Relaxed structures from a DFT study of Ru at the coincidence interface of Cu(111) with C-terminated 3C-SiC(-1-1-1)

They can include metastable forms and reference structures, such as a clean host or a free molecule. Learned potentials proposed many of the starting structures, and made any amorphous part.

A slab (C36Cu90RuSi36, net moment 9.4 μB), relaxed in r2SCAN with the first 31 atoms held:
163
Lattice="8.8487 2.1895 0 -6.3205 6.5684 0 0 0 35.66" pbc="T T F"
C 0.001 0 13.914
C 5.888 1.47 13.917
C -2.095 2.189 13.915
C 0.859 2.925 13.917
C 3.794 3.649 13.915
C -1.263 5.109 13.92
C 1.683 5.848 13.915
C 4.634 6.553 13.917
C -3.376 7.29 13.915
Si -0.4 1.71 14.564
Si 2.542 2.425 14.586
Si 5.479 3.177 14.586
Si -2.523 3.885 14.578
Si 0.427 4.629 14.578
Si 3.36 5.345 14.586
Si -4.638 6.062 14.564
Si -1.692 6.812 14.578
Si 1.25 7.555 14.564
Cu 0.001 0 16.609
Cu 1.297 2.202 16.744
Cu 6.296 2.211 16.744
Cu 3.789 6.535 16.744
Cu -1.202 2.198 16.786
Cu 3.759 2.184 16.779
Cu 2.542 4.412 16.779
Cu 5.08 4.352 16.779
Cu -3.814 6.511 16.786
Cu 1.227 6.617 16.786
Cu -2.509 4.326 16.877
Cu 0.038 4.421 16.877
Cu -1.317 6.58 16.877
C -2.105 2.188 6.502
C 0.845 2.919 6.502
C 3.794 3.648 6.501
C -4.211 4.378 6.502
C -1.262 5.108 6.503
C 1.688 5.837 6.502
C -6.318 6.567 6.501
C -3.369 7.298 6.502
C -0.42 8.027 6.502
Si -0.419 1.702 6.937
Si 2.53 2.432 6.938
Si 5.479 3.161 6.938
Si -2.526 3.891 6.938
Si 0.424 4.622 6.938
Si 3.373 5.351 6.938
Si -4.633 6.081 6.937
Si -1.684 6.811 6.938
Si 1.266 7.54 6.937
C -0.419 1.703 8.881
C 2.529 2.433 8.882
C 5.479 3.161 8.882
C -2.525 3.891 8.882
C 0.424 4.623 8.882
C 3.374 5.351 8.882
C -4.633 6.081 8.881
C -1.685 6.811 8.882
C 1.266 7.541 8.881
Si 1.266 1.216 9.496
Si 4.214 1.945 9.498
Si 7.165 2.675 9.496
Si -0.839 3.406 9.498
Si 2.109 4.137 9.498
Si 5.059 4.864 9.498
Si -2.948 5.593 9.498
Si 0.001 6.326 9.498
Si 2.952 7.054 9.496
C 1.266 1.216 11.391
C 4.212 1.945 11.393
C 7.165 2.676 11.392
C -0.837 3.407 11.394
C 2.11 4.139 11.393
C 5.061 4.862 11.394
C -2.949 5.591 11.394
C -0.001 6.328 11.394
C 2.951 7.055 11.391
Si 0.002 0 12.016
Si 5.897 1.464 12.024
Si -2.099 2.19 12.023
Si 0.85 2.92 12.024
Si 3.794 3.649 12.024
Si -1.262 5.109 12.029
Si 1.684 5.843 12.023
Si 4.635 6.563 12.024
Si -3.372 7.293 12.023
Cu 0.017 1.45 18.834
Cu -5.072 5.825 18.83
Cu 1.263 8.044 18.833
Cu 2.539 1.443 18.871
Cu 5.06 1.477 18.89
Cu -1.249 3.644 18.899
Cu 1.283 3.634 18.89
Cu 3.793 3.644 18.885
Cu 6.327 3.661 18.871
Cu -2.537 5.824 18.9
Cu -0.004 5.848 18.901
Cu 2.513 5.833 18.871
Cu 5.038 5.826 18.888
Cu 1.26 0.717 20.916
Cu -2.532 2.917 20.942
Cu 0.007 2.904 20.937
Cu 2.533 2.902 20.944
Cu 5.059 2.922 20.946
Cu 7.587 2.915 20.919
Cu -3.811 5.099 20.934
Cu 1.26 5.099 20.947
Cu 3.78 5.096 20.942
Cu -2.526 7.291 20.946
Cu 0.001 7.302 20.941
Cu 2.52 7.293 20.917
Cu -1.268 5.103 20.953
Cu -1.27 2.177 22.993
Cu 1.26 2.171 22.994
Cu 3.795 2.178 23.004
Cu 6.319 2.182 23.003
Cu -2.544 4.373 23.001
Cu -0.01 4.366 23
Cu 2.519 4.363 23.002
Cu 5.053 4.373 23.004
Cu -3.8 6.554 22.993
Cu -1.266 6.559 23.007
Cu 1.258 6.559 23.002
Cu 3.777 6.551 22.997
Cu 2.521 8.741 22.989
Cu -0.013 1.44 25.048
Cu 2.525 1.443 25.051
Cu 5.05 1.445 25.076
Cu -1.282 3.635 25.058
Cu 1.251 3.635 25.051
Cu 3.787 3.639 25.061
Cu 6.313 3.635 25.071
Cu -5.065 5.817 25.057
Cu -2.538 5.828 25.071
Cu -0.009 5.822 25.074
Cu 2.514 5.82 25.071
Cu 5.044 5.827 25.069
Cu 1.256 8.014 25.073
Cu 1.253 0.7 27.096
Cu -2.542 2.9 27.129
Cu -0.022 2.903 27.097
Cu 2.525 2.904 27.097
Cu 5.048 2.899 27.13
Cu 7.578 2.903 27.132
Cu -3.802 5.092 27.13
Cu -1.276 5.09 27.131
Cu 1.254 5.08 27.136
Cu 3.781 5.09 27.129
Cu -2.543 7.282 27.136
Cu -0.009 7.277 27.136
Cu 2.516 7.276 27.129
Ru 1.253 2.17 29.143
Cu -1.293 2.165 29.195
Cu 3.799 2.183 29.196
Cu 6.322 2.169 29.173
Cu -2.538 4.353 29.174
Cu -0.032 4.366 29.195
Cu 2.523 4.375 29.197
Cu 5.038 4.359 29.175
Cu -3.791 6.537 29.196
Cu 1.248 6.536 29.174
Cu -1.281 6.559 29.175
Cu 3.786 6.554 29.174
Cu 2.519 8.716 29.192
